Relaxed structures: TaRh

Superlattices of TaRh and MoRh were built with (001) interfaces. Each has n planes of Ta and then n of Mo, and n was varied. Each stands free: its atoms and lattice relaxed, so the two kinds of layer share one in-plane lattice. The two pure crystals are given unstrained, in the same structure.

TaMoRh2 (P4/mmm), 1 + 1 superlattice, relaxed in PBEsol (VASP):
{"group": "P4/mmm", "cell": {"a": 2.77, "c": 7.721}, "sites": [["Mo", "1a", 0, 0, 0], ["Rh", "2h", 0.5, 0.5, 0.244], ["Ta", "1b", 0, 0, 0.5]]}

TaMoRh2 (P4/mmm), 2 + 2 superlattice, relaxed in r2SCAN (VASP):
{"group": "P4/mmm", "cell": {"a": 2.79, "c": 15.513}, "sites": [["Mo", "2g", 0, 0, 0.124], ["Rh", "1c", 0.5, 0.5, 0], ["Rh", "1d", 0.5, 0.5, 0.5], ["Rh", "2h", 0.5, 0.5, 0.2453], ["Ta", "2g", 0, 0, 0.3738]]}

TaMoRh2 (P4/mmm), 2 + 2 superlattice, relaxed in PBEsol (VASP):
{"group": "P4/mmm", "cell": {"a": 2.772, "c": 15.423}, "sites": [["Mo", "2g", 0, 0, 0.1239], ["Rh", "1c", 0.5, 0.5, 0], ["Rh", "1d", 0.5, 0.5, 0.5], ["Rh", "2h", 0.5, 0.5, 0.2449], ["Ta", "2g", 0, 0, 0.3737]]}

TaMoRh2 (P4/mmm), 3 + 3 superlattice, relaxed in r2SCAN (VASP):
{"group": "P4/mmm", "cell": {"a": 2.79, "c": 23.267}, "sites": [["Mo", "1a", 0, 0, 0], ["Mo", "2g", 0, 0, 0.165], ["Rh", "2h", 0.5, 0.5, 0.0819], ["Rh", "2h", 0.5, 0.5, 0.2457], ["Rh", "2h", 0.5, 0.5, 0.4158], ["Ta", "1b", 0, 0, 0.5], ["Ta", "2g", 0, 0, 0.3315]]}

TaMoRh2 (P4/mmm), 3 + 3 superlattice, relaxed in PBEsol (VASP):
{"group": "P4/mmm", "cell": {"a": 2.772, "c": 23.132}, "sites": [["Mo", "1a", 0, 0, 0], ["Mo", "2g", 0, 0, 0.1648], ["Rh", "2h", 0.5, 0.5, 0.0818], ["Rh", "2h", 0.5, 0.5, 0.2454], ["Rh", "2h", 0.5, 0.5, 0.4156], ["Ta", "1b", 0, 0, 0.5], ["Ta", "2g", 0, 0, 0.3314]]}

TaMoRh2 (P4/mmm), 4 + 4 superlattice, relaxed in r2SCAN (VASP):
{"group": "P4/mmm", "cell": {"a": 2.792, "c": 30.97}, "sites": [["Mo", "2g", 0, 0, 0.0618], ["Mo", "2g", 0, 0, 0.1855], ["Rh", "1c", 0.5, 0.5, 0], ["Rh", "1d", 0.5, 0.5, 0.5], ["Rh", "2h", 0.5, 0.5, 0.1232], ["Rh", "2h", 0.5, 0.5, 0.2461], ["Rh", "2h", 0.5, 0.5, 0.3737], ["Ta", "2g", 0, 0, 0.3106], ["Ta", "2g", 0, 0, 0.4368]]}

TaMoRh2 (P4/mmm), 4 + 4 superlattice, relaxed in PBEsol (VASP):
{"group": "P4/mmm", "cell": {"a": 2.775, "c": 30.783}, "sites": [["Mo", "2g", 0, 0, 0.0617], ["Mo", "2g", 0, 0, 0.1854], ["Rh", "1c", 0.5, 0.5, 0], ["Rh", "1d", 0.5, 0.5, 0.5], ["Rh", "2h", 0.5, 0.5, 0.1231], ["Rh", "2h", 0.5, 0.5, 0.2458], ["Rh", "2h", 0.5, 0.5, 0.3735], ["Ta", "2g", 0, 0, 0.3104], ["Ta", "2g", 0, 0, 0.4368]]}
